Relaxed point defects in GeSnO4 (Cmmm)

Each is one defect in a periodic cell, named by the atoms that it adds and removes. Nearby atoms may have rearranged, and its site needn't be the most stable one. Unless it was free, the lattice is the bulk crystal's, which may come from another functional.

Sn in place of one O atom (Ge13O51Sn14, charge +2), loosely relaxed in r2SCAN:
78
Lattice="-6.4284 6.5444 3.0432 3.2142 3.2722 9.1296 3.2142 9.8166 0" pbc="T T T"
O 0.062 5.393 1.481
O 0.024 7.757 1.528
Sn 0.084 3.407 1.587
Sn -0.08 9.792 1.565
O -0.02 11.868 1.562
O -0.152 1.373 1.821
O -1.762 6.51 3.034
O -5.102 9.711 3.037
O 1.326 9.744 3.038
Ge -3.213 9.77 3.034
Ge 0.097 13.062 3.029
O -1.883 13.333 3.011
Sn -2.105 15.526 3.04
O 1.399 3.315 3.079
O -1.297 3.442 3.07
O 1.895 6.505 3.07
Ge 0.075 6.568 3.085
O -1.36 9.807 3.087
Ge 3.219 9.805 3.107
O -3.222 8.582 4.54
O -3.231 10.972 4.529
O 0.002 11.894 4.509
O -0.038 14.305 4.548
Sn 0.042 3.271 4.58
O 0.064 5.348 4.608
Sn -3.012 6.553 4.597
O -0.01 7.75 4.581
O 3.248 8.615 4.58
Sn 0.034 9.809 4.57
O 3.195 11.021 4.586
Sn -3.235 12.991 4.593
O -3.122 15.037 4.779
O 1.848 13.101 6.036
O -1.296 16.415 6.025
O 1.335 3.194 6.105
O -1.797 6.543 6.15
Ge 0.071 6.546 6.101
O 1.913 6.7 6.064
Ge -3.175 9.798 6.091
O -1.317 9.799 6.073
O 1.347 9.805 6.105
Ge 3.207 9.84 6.08
O -1.859 12.961 6.071
Ge -0.012 13.073 6.075
O 3.089 4.639 7.321
Sn 3.271 6.679 7.549
O 0.058 5.32 7.596
O -3.169 8.599 7.577
O 3.261 8.667 7.646
Sn 0 9.802 7.616
O -3.183 11.01 7.585
O 3.23 11.037 7.604
O 0.029 11.869 7.591
Sn -3.173 13.082 7.601
Sn 3.124 13.078 7.571
O -0.01 14.278 7.565
Sn -0.016 16.347 7.585
O 0.087 7.717 7.672
Ge 2.699 4.255 9.135
O 1.992 6.169 9.143
Ge -0.043 6.484 9.114
Ge -3.206 9.809 9.061
O 1.392 9.832 9.099
Ge 3.253 9.89 9.128
O 5.132 9.878 9.125
O -1.828 13.135 9.101
Ge 0.004 13.064 9.089
O 1.837 13.092 9.136
O 4.402 13.129 9.134
O 1.33 16.23 9.105
O -1.361 16.331 9.091
O -1.301 9.846 9.153
O 0.099 18.315 10.429
O 0.099 7.696 10.575
Sn 0.14 9.811 10.631
Sn -0.05 16.267 10.59
O 0.005 11.859 10.662
O -0.013 14.249 10.679

Sn in place of one O atom (Ge13O51Sn14, charge +4), loosely relaxed in r2SCAN:
78
Lattice="-6.4284 6.5444 3.0432 3.2142 3.2722 9.1296 3.2142 9.8166 0" pbc="T T T"
O 1.835 6.324 0.151
Sn -0.856 2.018 1.509
Sn 1.338 4.561 1.528
O -0.358 5.442 1.534
O 0.018 7.763 1.533
O 3.185 8.73 1.526
Sn -0.102 9.765 1.488
O 0.146 11.844 1.527
O 1.836 6.31 2.912
O 1.381 3.201 2.989
O -1.364 3.273 3.02
Ge -3.132 9.647 2.96
O 1.37 9.893 2.986
O -1.887 13.07 2.98
O -4.632 6.565 3.061
O -1.974 6.628 3.06
Ge -0.14 6.64 3.097
O -5.056 9.769 3.084
O -1.309 9.783 3.065
Ge -0.021 13.132 3.072
Ge 3.224 9.656 3.242
Sn -0.006 3.262 4.508
O -0.041 5.352 4.519
Sn 3.159 6.408 4.589
Sn -3.271 6.522 4.584
O 0.054 7.77 4.555
O 3.118 8.496 4.625
O -3.191 8.588 4.561
Sn 0.065 9.85 4.566
O -3.118 11.022 4.554
O 3.202 10.969 4.602
O -0.057 11.9 4.562
Sn -3.034 13.26 4.575
O -0.09 14.288 4.57
O 1.316 3.254 6.044
O 1.868 13.074 6.04
O -1.9 6.545 6.067
Ge -0.021 6.526 6.082
O 1.846 6.481 6.106
Ge -3.112 9.633 6.149
O -1.307 9.773 6.054
O 1.345 9.837 6.122
Ge 0.014 13.062 6.102
O -1.391 16.377 6.105
Ge 3.197 9.792 6.152
O -1.886 13.128 6.158
O 3.183 4.419 7.576
O -0.048 5.348 7.597
O -0.033 7.748 7.59
O -3.218 8.517 7.629
Sn -0.044 9.809 7.608
O -3.208 10.92 7.572
O 3.28 11.042 7.637
O -0.049 11.863 7.587
Sn 3.19 13.124 7.568
O -0.005 14.252 7.6
Sn 0.017 16.283 7.621
Sn 3.185 6.538 7.651
O 3.18 8.619 7.677
O 1.828 6.546 9.143
Ge -0.063 6.593 9.076
O -1.393 9.745 9.13
Ge -3.251 9.763 9.095
O 1.256 9.895 9.122
Ge 3.075 9.918 9.105
Ge -0.05 13.036 9.094
O 1.843 13.053 9.085
O 4.548 13.149 9.144
O -1.375 16.254 9.123
O -1.919 13.045 9.155
O 1.312 16.269 9.174
Sn -0.067 9.76 10.65
O -0.004 11.814 10.61
O -0.086 18.305 10.615
O -0.057 7.716 10.654
O 0.014 14.193 10.653
Sn -0.083 16.222 10.658
Ge -0.021 19.487 11.995

Sn in place of one O atom (Ge13O51Sn14, charge +6), loosely relaxed in r2SCAN:
78
Lattice="-6.4284 6.5444 3.0432 3.2142 3.2722 9.1296 3.2142 9.8166 0" pbc="T T T"
O 1.821 6.286 0.153
Sn -1.268 1.951 1.515
Sn 1.284 4.477 1.526
O -0.355 5.448 1.535
O 0.104 7.765 1.531
O 3.223 8.774 1.529
Sn -0.198 9.705 1.484
O -0.067 11.838 1.547
O 1.832 6.274 2.924
O 1.518 10.129 2.868
O 1.357 3.124 2.971
O -1.394 3.215 3.014
O -1.939 6.662 3.042
Ge -3.134 9.629 2.968
O -1.948 13.172 2.996
O -4.592 6.567 3.064
Ge -0.108 6.63 3.101
O -5.073 9.695 3.087
O -1.289 9.761 3.103
Ge -0.112 13.179 3.11
Ge 3.31 9.58 3.308
Sn 0.006 3.243 4.495
O -0.055 5.346 4.514
O 0.119 7.796 4.529
O -3.154 11.003 4.543
Sn -3.206 6.528 4.578
O 3.053 8.459 4.648
O -3.186 8.58 4.557
Sn 0.087 9.877 4.575
O 3.257 10.944 4.61
O -0.105 11.915 4.553
Sn -3.095 13.256 4.598
O -0.045 14.309 4.578
O 1.322 3.287 6.048
O -1.296 9.761 6.045
O 1.87 13.042 6.016
O 1.857 6.43 6.118
Ge 0.002 6.528 6.07
O -1.869 6.577 6.081
Ge -3.1 9.619 6.138
O 1.36 9.896 6.122
Ge 0.009 13.071 6.107
O -1.895 13.184 6.148
O -1.358 16.381 6.087
Ge 3.204 9.807 6.182
Sn 3.184 13.153 7.536
O -0.069 5.363 7.615
O 0.016 7.766 7.577
O -3.23 8.515 7.623
Sn -0.044 9.831 7.605
O -3.2 10.903 7.551
O -0.076 11.875 7.584
Sn -3.257 12.922 7.634
O 0.02 14.258 7.6
Sn 0.016 16.288 7.624
Sn 3.195 6.512 7.655
O 3.159 8.614 7.686
O 3.341 11.07 7.673
Ge -0.138 6.654 9.042
O 1.863 13.036 9.041
O -1.382 9.706 9.134
Ge -3.241 9.76 9.07
O 1.275 9.928 9.108
Ge 3.09 9.904 9.109
Ge -0.063 13.038 9.084
O -1.388 16.194 9.116
O 1.815 6.499 9.16
O -1.918 13.048 9.16
O 1.278 16.319 9.181
O 4.715 13.412 9.315
Sn -0.031 9.771 10.636
O -3.198 10.929 10.618
O 0.036 11.818 10.601
O -0.156 18.266 10.586
O -0.039 7.712 10.657
O 0.051 14.172 10.664
Sn -0.118 16.182 10.659
Ge 0.072 19.398 11.929

Sn in place of one O atom (Ge13O51Sn14, charge +3, atomic moments summing to 0.8 μB), loosely relaxed in r2SCAN:
78
Lattice="-6.4284 6.5444 3.0432 3.2142 3.2722 9.1296 3.2142 9.8166 0" pbc="T T T"
O 0.033 5.405 1.489
O 0.008 7.762 1.535
O -0.006 11.873 1.543
Sn 0.115 3.424 1.585
Sn -0.087 9.794 1.56
O -0.031 1.339 1.722
O -1.795 6.518 3.033
O -5.093 9.737 3.035
Ge -3.207 9.773 3.038
O 1.341 9.797 3.017
Ge 0.112 13.054 3.025
O -1.89 13.318 3.012
O 1.407 3.311 3.087
O -1.276 3.376 3.052
O 1.886 6.504 3.073
Ge 0.062 6.571 3.084
O -1.355 9.816 3.089
Ge 3.228 9.787 3.095
Sn -2.06 15.475 3.051
O -3.229 8.581 4.542
O -3.235 10.968 4.537
O -0.003 11.902 4.511
O -0.051 14.325 4.514
Sn 0.053 3.27 4.584
O 0.037 5.35 4.597
Sn -2.997 6.571 4.616
O -0.005 7.749 4.583
O 3.23 8.608 4.574
Sn 0.047 9.815 4.562
O 3.212 11.019 4.566
Sn -3.252 12.979 4.594
O -3.163 15.053 4.722
O 1.843 13.113 6.023
O -1.294 16.378 6.022
O 1.345 3.243 6.121
Ge 0.079 6.539 6.109
O 1.923 6.63 6.081
Ge -3.167 9.795 6.098
O -1.315 9.793 6.064
O 1.346 9.81 6.1
Ge 3.2 9.846 6.073
O -1.868 12.994 6.063
Ge -0.02 13.072 6.07
O -1.789 6.539 6.17
O 3.198 4.609 7.416
O 0.064 5.315 7.619
Sn 3.294 6.7 7.551
O -3.176 8.59 7.586
O 3.25 8.679 7.64
Sn -0.01 9.802 7.606
O -3.168 11 7.604
O 3.229 11.045 7.595
O 0.025 11.869 7.588
Sn -3.177 13.07 7.6
Sn 3.107 13.078 7.569
O -0.004 14.275 7.567
Sn -0.027 16.339 7.593
O 0.098 7.716 7.673
Ge 2.611 4.326 9.13
O 1.99 6.18 9.146
Ge -0.065 6.499 9.118
Ge -3.202 9.786 9.074
O 1.387 9.838 9.09
Ge 3.244 9.904 9.124
O 5.115 9.862 9.132
O -1.83 13.126 9.096
Ge 0.002 13.066 9.087
O 1.837 13.094 9.136
O 4.424 13.078 9.131
O -1.37 16.332 9.092
O 1.314 16.259 9.118
O -1.304 9.811 9.157
O 0.056 18.331 10.488
O 0.076 7.713 10.599
Sn 0.136 9.832 10.621
Sn -0.072 16.262 10.599
O 0.003 11.863 10.664
O -0.011 14.247 10.674

Sn in place of one O atom (Ge13O51Sn14, charge +5, atomic moments summing to 0.8 μB), loosely relaxed in r2SCAN:
78
Lattice="-6.4284 6.5444 3.0432 3.2142 3.2722 9.1296 3.2142 9.8166 0" pbc="T T T"
O 1.829 6.304 0.156
Sn -1.059 1.989 1.511
Sn 1.312 4.519 1.526
O -0.358 5.446 1.535
O 0.059 7.767 1.532
O 3.196 8.753 1.526
Sn -0.143 9.748 1.486
O 0.061 11.852 1.533
O 1.835 6.294 2.918
O 1.44 10.023 2.927
O 1.365 3.163 2.983
O -1.384 3.252 3.026
Ge -3.132 9.635 2.968
O -1.917 13.111 2.985
O -4.619 6.569 3.063
O -1.959 6.642 3.053
Ge -0.125 6.637 3.099
O -5.068 9.729 3.086
O -1.297 9.78 3.083
Ge -0.064 13.154 3.086
Ge 3.267 9.604 3.284
Sn -0.002 3.256 4.51
O -0.045 5.353 4.518
O 0.09 7.787 4.54
Sn 3.163 6.387 4.595
Sn -3.244 6.522 4.582
O 3.083 8.471 4.646
O -3.188 8.58 4.556
Sn 0.086 9.868 4.565
O -3.137 11.008 4.554
O 3.224 10.955 4.604
O -0.077 11.91 4.561
Sn -3.06 13.25 4.585
O -0.077 14.298 4.574
O 1.323 3.266 6.046
O -1.298 9.769 6.044
O 1.873 13.063 6.037
Ge -0.012 6.53 6.079
O 1.849 6.456 6.114
O -1.887 6.56 6.07
Ge -3.104 9.626 6.136
O 1.354 9.866 6.124
Ge 0.015 13.067 6.105
O -1.381 16.379 6.096
Ge 3.202 9.802 6.171
O -1.893 13.156 6.156
O 3.205 4.398 7.577
O -0.06 5.359 7.603
O -0.017 7.759 7.584
O -3.219 8.514 7.621
Sn -0.047 9.818 7.607
O -3.205 10.91 7.557
O -0.059 11.869 7.584
Sn 3.203 13.147 7.56
O 0.004 14.255 7.601
Sn 0.021 16.286 7.619
Sn 3.191 6.525 7.65
O 3.175 8.617 7.684
O 3.317 11.061 7.66
O 1.814 6.53 9.144
Ge -0.1 6.62 9.063
O -1.389 9.731 9.132
Ge -3.245 9.759 9.076
O 1.265 9.909 9.114
Ge 3.081 9.913 9.108
Ge -0.053 13.034 9.088
O 1.856 13.051 9.064
O -1.381 16.224 9.116
O -1.916 13.039 9.158
O 4.622 13.289 9.218
O 1.294 16.283 9.18
Sn -0.05 9.767 10.642
O 0.022 11.816 10.607
O -0.12 18.274 10.589
O -0.056 7.72 10.656
O 0.027 14.177 10.66
Sn -0.105 16.193 10.659
Ge 0.024 19.424 11.95
